Relaxed structures from a DFT study of an O vacancy near the interface of amorphous Al2O3 on amorphous InGaZn4O7

They can include metastable forms and reference structures, such as a clean host or a free molecule. Learned potentials proposed many of the starting structures, and made any amorphous part.

A reaction's end (Al52Ga11H2In11O154Zn44, charge +2), relaxed in HSE06:
274
Lattice="11 0 0 0 11 0 0 0 25.5228" pbc="T T T"
O 2.194 0.316 -0.001
Al 3.628 1.348 0.029
Zn 0.581 1.36 0.11
O 5.558 3.895 0.137
Zn 3.614 4.356 0.063
Zn 2.395 6.847 0.15
O 8.592 7.788 0.153
Al 10.679 4.626 0.328
Zn 5.09 8.683 0.321
Zn 10.554 7.931 0.439
Ga 6.664 0.496 0.454
O 7.011 9.734 0.542
In 7.556 5.865 0.611
O 3.199 8.798 0.725
O 5.986 7.256 1.348
Zn 8.681 2.249 1.366
O 3.015 5.608 1.429
O 3.978 1.879 1.687
O 10.499 1.574 1.8
O 7.851 3.896 2.025
O 6.903 1.318 2.075
O 10.866 4.513 2.126
In 7.746 8.453 2.073
In 5.828 3.175 2.175
O 0.842 7.641 2.158
Zn 4.486 6.571 2.328
Zn 1.364 5.767 2.514
O 8.476 6.531 2.488
Zn 2.404 8.871 2.532
Zn 10.719 10.898 2.703
O 9.55 9.365 2.928
Ga 3.088 0.958 3.029
O 1.706 10.667 3.012
Zn 0.389 2.822 3.127
O 5.013 4.914 3.186
In 8.937 4.824 3.559
Zn 10.571 7.81 3.62
O 3.798 7.911 3.619
O 6.974 9.574 3.612
Zn 6.312 0.621 3.811
O 2.219 2.439 3.829
O 4.408 0.013 3.86
O 5.556 2.565 4.282
In 3.625 3.854 4.381
O 1.998 5.426 4.432
Zn 5.317 8.922 4.414
Ga 8.658 10.022 4.55
O 10.314 0.179 4.733
O 10.307 3.434 4.715
Zn 5.852 5.704 4.77
O 9.91 6.388 4.903
O 0.95 8.388 5.015
Zn 1.092 10.356 4.981
Zn 2.648 7.297 5.083
O 7.691 0.431 5.301
O 7.643 4.976 5.259
O 6.399 7.359 5.506
In 0.313 4.995 5.608
Zn 4.268 0.417 5.755
O 8.965 8.692 5.788
Zn 9.452 1.508 5.89
Ga 8.17 6.904 5.85
O 4.666 4.627 5.985
In 6.498 3.192 6.11
O 2.392 0.098 6.19
O 5.127 9.695 6.19
H 2.299 4.344 6.551
In 10.734 8.008 6.72
H 2.256 3.666 6.88
O 3.262 7.638 6.884
Zn 6.694 10.763 6.879
O 5.469 1.41 6.972
O 8.235 2.403 7.099
Zn 1.534 1.393 7.247
Zn 5.35 8.095 7.203
O 0.574 6.093 7.362
Zn 2.743 9.486 7.409
O 10.723 1.431 7.654
O 8.807 6.935 7.665
Zn 4.806 5.131 7.865
O 0.783 9.309 7.863
O 6.373 4.043 8.11
O 2.825 2.326 8.227
Zn 2.326 6.679 8.254
Zn 4.276 1.091 8.525
Zn 9.639 2.785 8.511
O 5.744 6.748 8.479
O 6.834 9.702 8.488
Zn 6.967 2.305 8.721
Zn 7.473 5.6 8.734
Zn 0.031 10.808 8.799
O 3.801 10.242 8.864
Zn 10.491 5.59 9.03
O 3.347 5.187 9.135
In 8.379 8.504 9.105
O 8.963 4.429 9.326
Ga 2.503 3.606 9.452
O 0.753 4.062 9.644
O 9.491 10.132 9.8
O 5.677 1.397 9.884
O 2.434 7.513 10.011
O 8.512 2.045 10.075
Zn 5.713 10.233 10.121
O 10.443 7.114 10.236
O 1.228 0.052 10.37
O 7.63 7.051 10.363
Zn 5.689 7.255 10.36
In 2.86 9.547 10.618
Ga 8.509 0.4 10.868
O 3.465 3.03 11.008
Zn 3.392 5.88 11.042
Ga 8.397 3.674 11.11
Ga 0.988 7.301 11.14
O 4.79 8.76 11.152
Ga 5.296 2.521 11.269
O 6.546 3.904 11.318
Zn 0.404 4.433 11.539
Zn 10.726 9.989 11.496
O 7.112 10.459 11.46
In 2.074 1.469 11.641
O 3.706 0.143 11.716
Zn 8.968 6.95 11.755
O 9.55 4.944 11.886
O 5.007 6.199 11.976
O 1.191 8.866 12.043
O 1.686 5.852 12.142
O 9.715 0.433 12.247
O 0.556 2.685 12.277
O 9.412 8.644 12.687
Zn 6.457 5.259 12.813
O 8.366 2.651 12.892
Zn 4.804 7.925 12.975
O 5.498 1.79 13.101
Zn 7.783 9.667 13.078
Ga 10.064 1.991 13.226
Al 4.173 0.507 13.341
O 7.959 6.268 13.633
O 2.915 1.665 13.672
Zn 0.005 8.566 13.773
Zn 9.634 5.33 13.857
O 3.067 7.575 13.899
Ga 7.055 2.431 14.149
Zn 4.232 3.242 14.075
Al 2.058 6.107 14.083
O 6.37 8.444 14.115
Zn 1.411 2.792 14.282
O 2.674 4.422 14.252
O 0.265 6.668 14.312
O 6.15 4.077 14.415
O 4.229 10.072 14.383
O 0.114 1.268 14.492
O 10.415 3.757 14.498
O 7.167 10.791 14.608
O 1.24 9.668 14.833
Al 7.588 7.409 14.966
Al 2.865 8.966 14.961
Al 5.8 9.842 15.304
Al 0.332 0 15.597
O 7.785 1.96 15.79
O 9.079 7.835 15.823
Al 8.114 0.247 16.011
O 4.215 2.931 15.996
Al 6.034 4.937 16.038
O 1.921 6.042 16.047
O 9.67 10.427 15.966
O 4.378 5.52 16.067
Al 0.271 6.718 16.135
Al 10.697 3.793 16.206
Al 2.968 4.326 16.188
O 6.736 6.538 16.191
O 1.417 3.25 16.313
O 5.295 0.17 16.603
O 3.203 8.46 16.592
O 10.175 5.458 16.703
O 6.495 9.005 16.718
O 7.446 4.261 16.975
Al 9.722 8.971 16.98
O 0.88 0.531 17.094
O 0.348 8.235 17.081
Al 4.742 1.76 17.155
O 9.786 2.898 17.331
Al 3.476 6.421 17.405
Al 1.563 1.99 17.61
Al 7.909 2.578 17.56
Al 8.631 5.39 17.645
O 7.725 0.151 17.756
Al 6.406 7.522 17.793
Al 1.956 8.672 17.847
O 3.223 1.532 18.032
O 3.062 4.667 17.963
Al 6.102 10.31 18.016
O 6.076 2.474 18.14
O 5.004 6.588 18.409
O 7.765 6.634 18.549
O 2.401 7.182 18.611
O 9.446 9.474 18.662
O 2.241 10.037 18.877
O 1.035 2.954 18.976
O 5.93 8.86 19.058
O 8.704 1.97 19.177
Al 10.146 3.096 19.187
O 9.161 4.621 19.186
O 5.114 0.213 19.341
Al 8.929 0.201 19.262
Al 3.339 0.341 19.313
Al 2.482 4.181 19.527
Al 5.701 3.143 19.719
O 3.916 3.122 20.144
O 6.422 4.735 20.053
O 1.116 5.308 20.077
Al 5.159 5.971 20.057
O 0.707 8.431 20.14
Al 9.979 8.548 20.057
Al 8.127 5.678 20.187
O 10.664 0.293 20.253
Al 2.004 6.969 20.324
Al 1.165 10.162 20.431
O 9.28 7.054 20.459
O 3.552 5.6 20.636
Al 5.018 8.673 20.563
O 7.745 10.807 20.556
O 2.423 0.443 20.816
Al 6.119 0.388 20.903
O 10.513 3.055 21.008
O 3.291 8.351 20.96
O 5.914 2.119 21.145
O 5.838 7.19 21.171
Al 0.551 4.4 21.444
O 9.526 9.222 21.647
O 5.263 10.021 21.641
Al 10.754 1.439 21.691
Al 4.277 2.649 21.863
O 8.358 5.595 22.034
O 2.159 3.809 22.073
O 1.817 6.652 22.133
Al 9.016 7.341 22.185
Al 8.404 10.504 22.22
O 0.924 10.115 22.363
O 9.233 1.139 22.515
Al 3.275 5.365 22.506
Al 2.342 0.343 22.596
Al 2.956 8.098 22.72
O 3.959 1.171 22.781
O 4.702 4.107 22.824
O 6.82 0.362 22.948
O 1.067 1.638 22.975
O 10.776 4.875 22.975
O 7.619 7.974 22.992
Al 5.961 7.259 23.062
O 4.195 6.867 23.156
Al 8.956 4.622 23.332
O 10.412 7.532 23.277
O 7.564 3.414 23.38
Al 10.602 9.344 23.374
Al 5.052 10.581 23.368
Al 7.894 1.692 23.509
O 3.24 9.869 23.474
Al 0.778 6.398 23.633
Al 1.651 3.303 23.783
O 8.954 9.981 23.888
Al 6.055 4.249 23.967
O 5.746 8.909 24.05
O 2.31 5.14 24.119
O 6.519 5.915 24.19
O 1.9 7.908 24.177
Al 7.712 8.905 24.538
O 3.006 2.742 24.776
Al 2.108 9.576 24.993
O 5.051 0.416 25.07
O 0.392 3.209 25.096
O 9.075 4.786 25.109
O 0.291 9.577 25.088
O 8.019 1.485 25.229
O 0.372 6.185 25.432
